Relaxed structures: R-3m PtCoO2(0001) on Fd-3m Si(111)

13 cells of PtCoO2(0001) on 7 of Si(111), with [7-5-20] along [2-31]; the film is strained by +0.1% and +0.1% in the plane and +0.2% along its normal. The learned potential PET-MAD placed the film on the substrate, for up to three pairs of terminations. DFT then relaxed up to 6 Å on each side of the interface, with the rest of the substrate held and the rest of the film rigid, and the same atoms of each slab alone.

The interface (26 Co, 7 H, 52 O, 26 Pt and 112 Si atoms), relaxed in r2SCAN+rVV10:
223
Lattice="-1.9202 9.9774 0 -7.6806 -6.6516 0 0 0 50.4" pbc="T T F"
H -5.749 -3.32 7.212
H -7.669 0.006 7.212
H -3.829 0.006 7.212
H -9.589 3.332 7.212
H -5.749 3.332 7.212
H -1.909 3.332 7.212
H -3.829 6.657 7.212
Si -5.752 -3.322 8.706
Si -7.672 0.004 8.706
Si -3.832 0.004 8.706
Si -9.592 3.33 8.706
Si -5.752 3.33 8.706
Si -1.911 3.33 8.706
Si -3.832 6.655 8.706
Si -7.673 -2.215 9.462
Si -3.833 -2.215 9.462
Si -5.753 1.111 9.462
Si -1.913 1.111 9.462
Si -7.673 4.437 9.462
Si -3.833 4.437 9.462
Si -1.912 7.763 9.462
Si -7.671 -2.214 11.811
Si -3.831 -2.214 11.811
Si -5.751 1.112 11.811
Si -1.911 1.112 11.811
Si -7.671 4.438 11.811
Si -3.831 4.438 11.811
Si -1.911 7.764 11.811
Si -7.671 -4.431 12.591
Si -5.751 -1.106 12.591
Si -1.911 -1.106 12.591
Si -7.671 2.22 12.591
Si -3.831 2.22 12.591
Si -5.751 5.546 12.591
Si -1.91 5.546 12.591
Si -7.681 -4.434 14.938
Si -5.76 -1.109 14.938
Si -1.92 -1.109 14.938
Si -7.681 2.217 14.938
Si -3.84 2.217 14.938
Si -5.76 5.543 14.938
Si -1.92 5.543 14.938
Si -5.76 -3.326 15.721
Si -7.681 0 15.721
Si -3.84 0 15.721
Si 0 0 15.721
Si -5.76 3.326 15.721
Si -1.92 3.326 15.721
Si -3.84 6.652 15.721
Si -5.76 -3.326 18.073
Si -7.681 0 18.073
Si -3.84 0 18.073
Si 0 0 18.073
Si -5.76 3.326 18.073
Si -1.92 3.326 18.073
Si -3.84 6.652 18.073
Si -7.681 -2.217 18.857
Si -3.84 -2.217 18.857
Si -5.76 1.109 18.857
Si -1.92 1.109 18.857
Si -7.681 4.434 18.857
Si -3.84 4.434 18.857
Si -1.92 7.76 18.857
Si -7.681 -2.217 21.209
Si -3.84 -2.217 21.209
Si -5.76 1.109 21.209
Si -1.92 1.109 21.209
Si -7.681 4.434 21.209
Si -3.84 4.434 21.209
Si -1.92 7.76 21.209
Si -7.681 -4.434 21.993
Si -5.76 -1.109 21.993
Si -1.92 -1.109 21.993
Si -7.681 2.217 21.993
Si -3.84 2.217 21.993
Si -5.76 5.543 21.993
Si -1.92 5.543 21.993
Si -7.681 -4.434 24.344
Si -5.76 -1.109 24.344
Si -1.92 -1.109 24.344
Si -7.681 2.217 24.344
Si -3.84 2.217 24.344
Si -5.76 5.543 24.344
Si -1.92 5.543 24.344
Si -5.76 -3.326 25.128
Si -7.681 0 25.128
Si -3.84 0 25.128
Si 0 0 25.128
Si -5.76 3.326 25.128
Si -1.92 3.326 25.128
Si -3.84 6.652 25.128
Si -1.935 3.327 27.436
Si -5.759 -3.282 27.473
Si -7.657 0.004 27.539
Si -3.896 -0.018 27.544
Si -5.758 3.228 27.487
Si -3.869 6.652 27.474
Si -1.987 9.917 27.486
Si -7.7 4.42 27.937
Si -1.975 1.134 28.208
Si -3.859 4.427 28.153
Si -7.725 -2.228 28.252
Si -1.935 7.672 28.307
Si -3.828 -2.235 28.385
Si -5.759 1.069 28.544
Si -7.694 4.591 30.171
Si -3.935 4.57 30.479
Si -7.752 -2.23 30.628
Si -1.97 1.279 30.553
Si -1.964 7.799 30.692
Si -3.794 -2.131 30.832
Si -7.613 -4.485 31.18
Si -1.875 -0.895 31.247
Si -5.966 1.228 31.154
Si -7.862 2.53 31.154
Si -5.883 5.5 31.27
Si -5.829 -1.255 31.458
Si -3.773 2.501 31.492
Si -2.021 5.447 31.501
Pt -8.424 -2.3 33.23
Pt -4.024 -0.328 33.203
Pt -6.768 0.054 33.234
Pt -3.55 4.539 33.179
Pt -1.944 6.99 33.223
Pt -4.859 7.123 33.188
Pt -5.687 -2.6 33.327
Pt -2.369 1.935 33.266
Pt -5.216 2.257 33.29
Pt -7.315 -4.849 33.37
Pt -1.284 -0.586 33.383
Pt -8.024 2.633 33.383
Pt -6.367 4.865 33.36
O -8.444 -2.356 35.37
O -4.024 -0.307 35.411
O -6.849 -0.036 35.38
O -2.381 1.975 35.411
O -5.223 2.264 35.406
O -3.6 4.551 35.366
O -1.96 6.896 35.357
O -4.778 7.115 35.373
O -7.27 -4.925 35.502
O -5.659 -2.636 35.46
O -1.205 -0.545 35.496
O -8.029 2.527 35.503
O -6.419 4.792 35.489
Co -8.315 -0.728 36.337
Co -2.259 3.619 36.341
Co -3.442 6.175 36.332
Co -4.325 -3.548 36.392
Co -7.134 -3.287 36.399
Co -2.705 -1.247 36.377
Co -5.507 -0.986 36.365
Co -1.075 1.06 36.425
Co -3.879 1.307 36.363
Co -6.692 1.571 36.386
Co -5.061 3.876 36.381
Co -1.817 8.478 36.412
Co -7.872 4.127 36.453
O -4.185 -1.919 37.343
O -6.996 -1.648 37.338
O -5.353 0.631 37.336
O -8.161 0.867 37.348
O -3.718 2.935 37.334
O -2.113 5.241 37.318
O -4.894 5.495 37.342
O -3.305 7.773 37.344
O -5.8 -4.208 37.376
O -2.573 0.37 37.355
O -0.945 2.703 37.353
O -6.518 3.177 37.37
O -9.361 3.436 37.388
Pt -5.803 -4.229 39.353
Pt -4.178 -1.927 39.353
Pt -6.984 -1.671 39.353
Pt -2.553 0.376 39.353
Pt -5.359 0.632 39.353
Pt -8.166 0.887 39.353
Pt -0.928 2.678 39.353
Pt -3.735 2.934 39.353
Pt -6.541 3.19 39.353
Pt -9.348 3.446 39.353
Pt -2.11 5.237 39.353
Pt -4.916 5.492 39.353
Pt -3.292 7.795 39.353
O -5.8 -4.231 41.324
O -4.175 -1.928 41.324
O -6.981 -1.672 41.324
O -2.55 0.374 41.324
O -5.356 0.63 41.324
O -8.163 0.886 41.324
O -0.925 2.677 41.324
O -3.732 2.933 41.324
O -6.538 3.189 41.324
O -9.344 3.444 41.324
O -2.107 5.235 41.324
O -4.913 5.491 41.324
O -3.288 7.793 41.324
Co -7.277 -4.912 42.32
Co -5.652 -2.609 42.32
Co -8.458 -2.353 42.32
Co -1.221 -0.562 42.32
Co -4.027 -0.307 42.32
Co -6.834 -0.051 42.32
Co -2.402 1.996 42.32
Co -5.209 2.252 42.32
Co -8.015 2.508 42.32
Co -3.584 4.554 42.32
Co -6.39 4.81 42.32
Co -1.959 6.857 42.32
Co -4.766 7.112 42.32
O -4.322 -3.547 43.189
O -7.128 -3.291 43.189
O -2.697 -1.244 43.189
O -5.504 -0.988 43.189
O -8.31 -0.732 43.189
O -1.073 1.058 43.189
O -3.879 1.314 43.189
O -6.685 1.57 43.189
O -2.254 3.617 43.189
O -5.061 3.872 43.189
O -7.867 4.128 43.189
O -3.436 6.175 43.189
O -1.811 8.477 43.189

The strained slab of R-3m PtCoO2(0001) alone (26 Co, 52 O and 26 Pt atoms), relaxed in r2SCAN+rVV10:
104
Lattice="-1.9202 9.9774 0 -7.6806 -6.6516 0 0 0 23.04" pbc="T T F"
Pt -7.346 -4.919 6.624
Pt -5.721 -2.616 6.624
Pt -1.29 -0.57 6.624
Pt -4.096 -0.314 6.624
Pt -6.903 -0.058 6.624
Pt -2.472 1.989 6.624
Pt -5.278 2.245 6.624
Pt -8.084 2.5 6.624
Pt -0.847 4.291 6.624
Pt -3.653 4.547 6.624
Pt -6.46 4.803 6.624
Pt -2.029 6.849 6.624
Pt -4.835 7.105 6.624
O -7.334 -4.917 8.668
O -5.709 -2.615 8.668
O -1.278 -0.568 8.668
O -4.084 -0.312 8.668
O -6.891 -0.057 8.668
O -2.46 1.99 8.668
O -5.266 2.246 8.668
O -8.072 2.502 8.668
O -0.835 4.293 8.668
O -3.641 4.549 8.668
O -6.448 4.804 8.668
O -2.017 6.851 8.668
O -4.823 7.107 8.668
Co -4.38 -3.553 9.631
Co -7.186 -3.297 9.631
Co -2.755 -1.25 9.631
Co -5.561 -0.995 9.631
Co -8.368 -0.739 9.631
Co -1.13 1.052 9.631
Co -3.937 1.308 9.631
Co -6.743 1.564 9.631
Co -2.312 3.61 9.631
Co -5.118 3.866 9.631
Co -7.925 4.122 9.631
Co -3.494 6.169 9.631
Co -1.869 8.471 9.631
O -5.856 -4.235 10.602
O -4.231 -1.933 10.602
O -7.038 -1.677 10.602
O -2.607 0.37 10.602
O -5.413 0.626 10.602
O -8.219 0.882 10.602
O -0.982 2.672 10.602
O -3.788 2.928 10.602
O -6.595 3.184 10.602
O -9.401 3.44 10.602
O -2.164 5.231 10.602
O -4.97 5.486 10.602
O -3.345 7.789 10.602
Pt -5.858 -4.24 12.606
Pt -4.233 -1.937 12.606
Pt -7.039 -1.681 12.606
Pt -2.608 0.365 12.606
Pt -5.415 0.621 12.606
Pt -8.221 0.877 12.606
Pt -0.984 2.668 12.606
Pt -3.79 2.924 12.606
Pt -6.596 3.179 12.606
Pt -9.403 3.435 12.606
Pt -2.165 5.226 12.606
Pt -4.971 5.482 12.606
Pt -3.347 7.784 12.606
O -5.855 -4.241 14.576
O -4.23 -1.939 14.576
O -7.036 -1.683 14.576
O -2.605 0.364 14.576
O -5.411 0.62 14.576
O -8.218 0.876 14.576
O -0.98 2.667 14.576
O -3.787 2.922 14.576
O -6.593 3.178 14.576
O -9.399 3.434 14.576
O -2.162 5.225 14.576
O -4.968 5.481 14.576
O -3.344 7.783 14.576
Co -7.332 -4.922 15.572
Co -5.707 -2.619 15.572
Co -1.276 -0.573 15.572
Co -4.082 -0.317 15.572
Co -6.889 -0.061 15.572
Co -2.458 1.986 15.572
Co -5.264 2.241 15.572
Co -8.07 2.497 15.572
Co -0.833 4.288 15.572
Co -3.639 4.544 15.572
Co -6.446 4.8 15.572
Co -2.014 6.846 15.572
Co -4.821 7.102 15.572
O -4.377 -3.557 16.442
O -7.184 -3.301 16.442
O -2.752 -1.255 16.442
O -5.559 -0.999 16.442
O -8.365 -0.743 16.442
O -1.128 1.048 16.442
O -3.934 1.304 16.442
O -6.74 1.56 16.442
O -2.309 3.606 16.442
O -5.116 3.862 16.442
O -7.922 4.118 16.442
O -3.491 6.165 16.442
O -1.866 8.467 16.442

The interface (26 Co, 7 H, 52 O, 26 Pt and 112 Si atoms), relaxed in r2SCAN+rVV10:
223
Lattice="-1.9202 9.9774 0 -7.6806 -6.6516 0 0 0 50.4" pbc="T T F"
H -5.749 -3.32 7.274
H -7.669 0.006 7.274
H -3.829 0.006 7.274
H -9.589 3.332 7.274
H -5.749 3.332 7.274
H -1.909 3.332 7.274
H -3.829 6.657 7.274
Si -5.752 -3.322 8.768
Si -7.672 0.004 8.768
Si -3.832 0.004 8.768
Si -9.592 3.33 8.768
Si -5.752 3.33 8.768
Si -1.911 3.33 8.768
Si -3.832 6.655 8.768
Si -7.673 -2.215 9.524
Si -3.833 -2.215 9.524
Si -5.753 1.111 9.524
Si -1.913 1.111 9.524
Si -7.673 4.437 9.524
Si -3.833 4.437 9.524
Si -1.912 7.763 9.524
Si -7.671 -2.214 11.873
Si -3.831 -2.214 11.873
Si -5.751 1.112 11.873
Si -1.911 1.112 11.873
Si -7.671 4.438 11.873
Si -3.831 4.438 11.873
Si -1.911 7.764 11.873
Si -7.671 -4.431 12.652
Si -5.751 -1.106 12.652
Si -1.911 -1.106 12.652
Si -7.671 2.22 12.652
Si -3.831 2.22 12.652
Si -5.751 5.546 12.652
Si -1.91 5.546 12.652
Si -7.681 -4.434 14.999
Si -5.76 -1.109 14.999
Si -1.92 -1.109 14.999
Si -7.681 2.217 14.999
Si -3.84 2.217 14.999
Si -5.76 5.543 14.999
Si -1.92 5.543 14.999
Si -5.76 -3.326 15.783
Si -7.681 0 15.783
Si -3.84 0 15.783
Si 0 0 15.783
Si -5.76 3.326 15.783
Si -1.92 3.326 15.783
Si -3.84 6.652 15.783
Si -5.76 -3.326 18.135
Si -7.681 0 18.135
Si -3.84 0 18.135
Si 0 0 18.135
Si -5.76 3.326 18.135
Si -1.92 3.326 18.135
Si -3.84 6.652 18.135
Si -7.681 -2.217 18.919
Si -3.84 -2.217 18.919
Si -5.76 1.109 18.919
Si -1.92 1.109 18.919
Si -7.681 4.434 18.919
Si -3.84 4.434 18.919
Si -1.92 7.76 18.919
Si -7.681 -2.217 21.27
Si -3.84 -2.217 21.27
Si -5.76 1.109 21.27
Si -1.92 1.109 21.27
Si -7.681 4.434 21.27
Si -3.84 4.434 21.27
Si -1.92 7.76 21.27
Si -7.681 -4.434 22.054
Si -5.76 -1.109 22.054
Si -1.92 -1.109 22.054
Si -7.681 2.217 22.054
Si -3.84 2.217 22.054
Si -5.76 5.543 22.054
Si -1.92 5.543 22.054
Si -7.681 -4.434 24.406
Si -5.76 -1.109 24.406
Si -1.92 -1.109 24.406
Si -7.681 2.217 24.406
Si -3.84 2.217 24.406
Si -5.76 5.543 24.406
Si -1.92 5.543 24.406
Si -5.76 -3.326 25.19
Si -7.681 0 25.19
Si -3.84 0 25.19
Si 0 0 25.19
Si -5.76 3.326 25.19
Si -1.92 3.326 25.19
Si -3.84 6.652 25.19
Si -3.855 -0.047 27.517
Si -1.878 3.338 27.517
Si -5.798 3.357 27.517
Si -5.764 -3.328 27.562
Si -7.722 -0.014 27.555
Si -9.576 3.3 27.555
Si -3.836 6.689 27.555
Si -5.77 1.119 28.185
Si -1.932 1.096 28.184
Si -3.83 4.432 28.185
Si -7.661 -2.214 28.411
Si -3.851 -2.24 28.411
Si -7.698 4.448 28.412
Si -1.923 7.76 28.454
Si -1.973 1.079 30.484
Si -5.766 1.162 30.485
Si -3.797 4.405 30.485
Si -3.865 -2.278 30.818
Si -7.625 -2.208 30.818
Si -7.726 4.479 30.82
Si -1.925 7.757 30.892
Si -3.845 2.216 31.271
Si -7.87 -4.479 31.464
Si -2.017 -1.026 31.486
Si -5.71 -0.931 31.463
Si -7.566 2.252 31.487
Si -5.636 5.403 31.464
Si -1.952 5.419 31.488
O -3.846 2.213 33
O -2.514 -0.469 33.084
O -5.521 -0.264 33.086
O -0.864 2.002 33.086
O -6.835 2.402 33.085
O -2.189 4.708 33.085
O -5.155 4.902 33.087
O -5.92 -4.935 33.332
O -4.3 -2.66 33.332
O -7.08 -2.395 33.332
O -8.293 0.143 33.279
O -9.431 2.722 33.279
O -3.415 7.098 33.28
Co -3.976 0.567 34.088
Co -2.357 2.923 34.089
Co -5.207 3.149 34.088
Co -2.804 -1.982 34.242
Co -8.415 -1.438 34.243
Co -1.134 0.334 34.177
Co -6.829 0.804 34.177
Co -8.001 3.408 34.242
Co -3.575 5.501 34.177
Co -1.926 7.756 34.23
Co -7.217 -3.992 34.273
Co -5.615 -1.743 34.273
Co -6.389 5.722 34.274
O -2.53 1.309 35.055
O -5.288 1.524 35.055
O -3.723 3.806 35.055
O -7.396 -5.634 35.193
O -5.767 -3.33 35.245
O -4.119 -0.975 35.152
O -6.947 -0.767 35.193
O -8.098 1.758 35.174
O -0.95 3.571 35.152
O -6.471 4.044 35.153
O -2.114 6.124 35.174
O -4.877 6.389 35.194
O -3.246 8.735 35.174
Pt -4.132 -0.995 37.149
Pt -2.526 1.294 37.113
Pt -5.305 1.528 37.113
Pt -0.93 3.573 37.149
Pt -3.712 3.82 37.113
Pt -6.484 4.063 37.149
Pt -7.393 -5.639 37.166
Pt -5.77 -3.329 37.19
Pt -6.955 -0.768 37.166
Pt -8.111 1.767 37.157
Pt -2.098 6.131 37.157
Pt -4.875 6.395 37.167
Pt -3.247 8.717 37.157
O -7.393 -5.633 39.142
O -5.768 -3.331 39.142
O -4.144 -1.028 39.142
O -6.95 -0.773 39.142
O -2.519 1.274 39.142
O -5.325 1.53 39.142
O -8.132 1.786 39.142
O -0.894 3.577 39.142
O -3.7 3.833 39.142
O -6.507 4.088 39.142
O -2.076 6.135 39.142
O -4.882 6.391 39.142
O -3.257 8.693 39.142
Co -5.916 -4.951 40.103
Co -4.292 -2.649 40.103
Co -7.098 -2.393 40.103
Co -2.667 -0.346 40.103
Co -5.473 -0.091 40.103
Co -8.28 0.165 40.103
Co -1.042 1.956 40.103
Co -3.848 2.212 40.103
Co -6.655 2.468 40.103
Co -9.461 2.724 40.103
Co -2.224 4.514 40.103
Co -5.03 4.77 40.103
Co -3.405 7.073 40.103
O -7.246 -4.012 41.038
O -2.815 -1.966 41.038
O -5.621 -1.71 41.038
O -8.427 -1.454 41.038
O -1.19 0.337 41.038
O -3.996 0.593 41.038
O -6.803 0.848 41.038
O -2.371 2.895 41.038
O -5.178 3.151 41.038
O -7.984 3.407 41.038
O -3.553 5.453 41.038
O -6.359 5.709 41.038
O -1.928 7.756 41.038
Pt -7.264 -4 43.142
Pt -2.833 -1.953 43.142
Pt -5.639 -1.697 43.142
Pt -8.446 -1.442 43.142
Pt -1.208 0.349 43.142
Pt -4.014 0.605 43.142
Pt -6.821 0.861 43.142
Pt -2.39 2.908 43.142
Pt -5.196 3.163 43.142
Pt -8.002 3.419 43.142
Pt -3.571 5.466 43.142
Pt -6.378 5.722 43.142
Pt -1.947 7.768 43.142

The strained slab of R-3m PtCoO2(0001) alone (26 Co, 52 O and 26 Pt atoms), relaxed in r2SCAN+rVV10:
104
Lattice="-1.9202 9.9774 0 -7.6806 -6.6516 0 0 0 23.04" pbc="T T F"
O -5.912 -4.948 6.574
O -4.287 -2.646 6.574
O -7.094 -2.39 6.575
O -2.663 -0.343 6.574
O -5.469 -0.087 6.575
O -8.275 0.168 6.575
O -1.038 1.959 6.575
O -3.844 2.215 6.574
O -6.651 2.471 6.575
O -9.457 2.727 6.575
O -2.219 4.517 6.575
O -5.026 4.774 6.574
O -3.401 7.076 6.575
Co -7.241 -4.011 7.456
Co -2.81 -1.964 7.456
Co -5.616 -1.708 7.456
Co -8.423 -1.452 7.456
Co -1.186 0.339 7.456
Co -3.992 0.595 7.456
Co -6.798 0.851 7.456
Co -2.367 2.897 7.456
Co -5.173 3.153 7.456
Co -7.98 3.409 7.456
Co -3.549 5.455 7.456
Co -6.355 5.711 7.456
Co -1.924 7.758 7.456
O -7.389 -5.63 8.458
O -5.765 -3.328 8.458
O -4.14 -1.025 8.458
O -6.946 -0.77 8.458
O -2.515 1.277 8.458
O -5.321 1.533 8.458
O -8.128 1.789 8.458
O -0.89 3.58 8.458
O -3.697 3.835 8.458
O -6.503 4.091 8.458
O -2.072 6.138 8.458
O -4.878 6.394 8.458
O -3.254 8.696 8.458
Pt -7.39 -5.63 10.438
Pt -5.765 -3.328 10.438
Pt -4.141 -1.025 10.438
Pt -6.947 -0.77 10.438
Pt -2.516 1.277 10.438
Pt -5.322 1.533 10.438
Pt -8.129 1.789 10.438
Pt -0.891 3.58 10.438
Pt -3.698 3.835 10.438
Pt -6.504 4.091 10.438
Pt -2.073 6.138 10.438
Pt -4.879 6.394 10.438
Pt -3.255 8.696 10.438
O -7.391 -5.631 12.441
O -5.766 -3.328 12.441
O -4.141 -1.026 12.441
O -6.948 -0.77 12.441
O -2.517 1.277 12.441
O -5.323 1.533 12.441
O -8.129 1.788 12.441
O -0.892 3.579 12.441
O -3.698 3.835 12.441
O -6.504 4.091 12.441
O -2.073 6.138 12.441
O -4.88 6.393 12.441
O -3.255 8.696 12.441
Co -5.914 -4.949 13.402
Co -4.289 -2.646 13.402
Co -7.096 -2.391 13.402
Co -2.664 -0.344 13.402
Co -5.471 -0.088 13.402
Co -8.277 0.168 13.402
Co -1.04 1.959 13.402
Co -3.846 2.215 13.402
Co -6.652 2.47 13.402
Co -9.459 2.726 13.402
Co -2.221 4.517 13.402
Co -5.028 4.773 13.402
Co -3.403 7.075 13.402
O -7.243 -4.01 14.337
O -2.812 -1.963 14.337
O -5.619 -1.707 14.337
O -8.425 -1.451 14.337
O -1.188 0.339 14.337
O -3.994 0.595 14.337
O -6.8 0.851 14.337
O -2.369 2.898 14.337
O -5.176 3.153 14.337
O -7.982 3.409 14.337
O -3.551 5.456 14.337
O -6.357 5.712 14.337
O -1.926 7.758 14.337
Pt -7.262 -3.997 16.442
Pt -2.831 -1.951 16.442
Pt -5.637 -1.695 16.442
Pt -8.443 -1.439 16.442
Pt -1.206 0.352 16.442
Pt -4.012 0.608 16.442
Pt -6.819 0.864 16.442
Pt -2.388 2.91 16.442
Pt -5.194 3.166 16.442
Pt -8 3.422 16.442
Pt -3.569 5.468 16.442
Pt -6.375 5.724 16.442
Pt -1.944 7.771 16.442
